Relaxed surfaces of Co3CuNi2Pt3 (C2)

Miller indices refer to the conventional cell with roughly a = 4.5 Å, b = 7.8 Å, c = 6.4 Å, beta = 90.0°. A slab's termination, or an adsorbate's site, needn't be the most stable one. Unless it was free, the lattice is the bulk crystal's, which may come from another functional.

A (001) slab (6 Co, 2 Cu, 4 Ni and 6 Pt atoms, net moment 17.4 μB), relaxed in r2SCAN with the first 6 atoms held:
18
Lattice="4.5018 0 0 -2.2509 3.9207 0 0 0 24.8806" pbc="T T F"
Pt 2.251 0.363 11.372
Cu 0 1.722 11.372
Co 2.251 3.079 11.372
Co 0.746 0.412 13.529
Pt 3.063 1.774 13.509
Ni 0.784 3.074 13.516
Pt 3.043 1.783 7.11
Co 0.733 0.426 7.198
Ni 0.744 3.103 7.179
Co 3.755 0.41 9.191
Pt 1.44 1.784 9.246
Ni -0.783 3.083 9.228
Co 3.778 0.434 15.626
Pt 1.456 1.769 15.62
Ni -0.751 3.072 15.624
Co 2.31 3.061 17.662
Pt 2.309 0.385 17.762
Cu 0.031 1.724 17.808

A (20-1) slab (15 Co, 5 Cu, 10 Ni and 15 Pt atoms, net moment 42.8 μB), relaxed in r2SCAN:
45
Lattice="7.8414 0 0 -3.9207 6.7915 0 0 0 22.8018" pbc="T T F"
Pt -2.156 3.772 7.12
Pt 4.302 6.047 7.149
Cu 1.729 6.053 7.121
Ni -0.861 1.501 7.233
Co 4.352 1.544 7.247
Pt 1.765 1.58 7.201
Ni 3.093 3.762 7.188
Co -0.878 6.026 7.182
Co 0.391 3.757 7.278
Co 6.993 0.01 9.246
Pt 1.789 4.501 9.235
Co 0.412 2.261 9.271
Ni 3.063 2.277 9.312
Ni -0.832 4.498 9.277
Co 4.346 4.502 9.251
Cu -2.205 6.791 9.275
Pt 0.361 6.775 9.271
Pt 5.705 2.286 9.358
Pt -2.154 5.244 11.34
Pt 0.384 0.754 11.401
Co 3.068 0.754 11.401
Cu 5.642 0.754 11.401
Ni -0.837 3.028 11.441
Co 4.323 3.045 11.375
Co 0.403 5.255 11.427
Ni 3.084 5.272 11.361
Pt 1.767 3.056 11.462
Pt 1.784 6.014 13.444
Cu 1.716 1.509 13.527
Pt 4.282 1.525 13.531
Ni 3.089 3.802 13.525
Ni -0.857 6.023 13.49
Co 4.333 6.039 13.531
Co -0.849 1.499 13.556
Pt -2.132 3.799 13.566
Co 0.425 3.798 13.551
Co 4.312 4.543 15.523
Ni 6.981 0.007 15.569
Co 3.042 2.274 15.62
Ni -0.828 4.538 15.613
Pt -2.156 6.72 15.6
Co 0.431 6.756 15.555
Cu 5.65 2.247 15.681
Pt 0.381 2.253 15.652
Pt 1.765 4.528 15.682

A (131) slab (15 Co, 5 Cu, 10 Ni and 15 Pt atoms, net moment 42.8 μB), relaxed in r2SCAN with the first 9 atoms held:
45
Lattice="7.8084 0 0 -3.8717 6.7822 0 0 0 22.8618" pbc="T T F"
Co 0.852 2.03 11.449
Pt 3.54 2.015 11.429
Ni 6.115 2.025 11.423
Co -0.416 4.24 11.445
Pt 2.156 4.286 11.375
Ni 4.78 4.272 11.392
Cu 0.886 6.526 11.445
Co 3.514 6.541 11.403
Pt -1.743 6.512 11.486
Cu 4.808 1.256 7.1
Pt 2.188 5.766 7.133
Pt 2.163 1.192 7.188
Co -0.408 1.264 7.209
Ni -1.694 3.483 7.231
Co 0.894 3.506 7.228
Pt 3.565 3.507 7.158
Ni -3.018 5.767 7.19
Co -0.397 5.725 7.283
Co 3.49 0.521 9.248
Cu 0.873 0.499 9.315
Co 4.763 2.739 9.29
Pt -0.336 2.781 9.318
Ni 2.235 2.766 9.277
Pt -1.764 5.024 9.261
Ni 0.875 5.042 9.28
Co 3.47 4.979 9.275
Pt 6.045 0.49 9.353
Pt -0.359 1.252 13.549
Pt -1.76 3.535 13.49
Ni 0.871 3.532 13.533
Ni 2.21 1.287 13.552
Co 4.742 1.3 13.591
Co 3.488 3.484 13.568
Cu -3.029 5.765 13.563
Co -0.418 5.776 13.58
Pt 2.14 5.756 13.613
Ni 6.072 0.563 15.629
Ni 4.783 2.746 15.622
Co -0.441 2.758 15.616
Co 3.518 5.04 15.597
Co 0.852 0.522 15.663
Pt 3.521 0.528 15.687
Pt 2.155 2.823 15.654
Pt -1.737 5.022 15.743
Cu 0.886 5.043 15.779

A (021) slab (12 Co, 4 Cu, 8 Ni and 12 Pt atoms, net moment 35.4 μB), relaxed in r2SCAN with the first 12 atoms held:
36
Lattice="4.5018 0 0 -2.226 7.5044 0 0 0 26.5262" pbc="T T F"
Pt 2.251 0.19 11.644
Pt 3.063 2.749 11.558
Ni -0.759 5.234 11.555
Co 0.746 2.055 12.73
Pt 1.463 4.561 12.668
Co 2.276 7.065 12.672
Ni 3.035 1.386 13.796
Co -0.721 3.832 13.819
Cu 0.025 6.356 13.829
Pt 0.812 0.7 14.901
Ni 1.492 3.185 14.898
Pt 2.276 5.646 14.987
Cu 2.267 2.968 7.212
Co 1.501 0.424 7.336
Ni -1.512 5.503 7.287
Pt 0.782 4.796 8.125
Pt -0.015 2.216 8.182
Ni 1.505 7.29 8.224
Co 2.276 1.622 9.327
Co 2.988 4.07 9.376
Pt -0.747 6.564 9.381
Ni 0.781 3.428 10.413
Cu 0.008 0.91 10.456
Co 1.528 5.839 10.458
Pt 3.716 2.523 16.009
Co 0.025 5.012 16.062
Co 0.762 7.499 16.079
Co 1.511 1.78 17.138
Cu 2.253 4.298 17.149
Ni -1.478 6.843 17.132
Ni 3.717 1.142 18.22
Pt 0.828 6.168 18.319
Pt 0.057 3.571 18.43
Co 2.31 2.899 19.207
Co -1.461 5.433 19.193
Pt 1.418 0.51 19.277
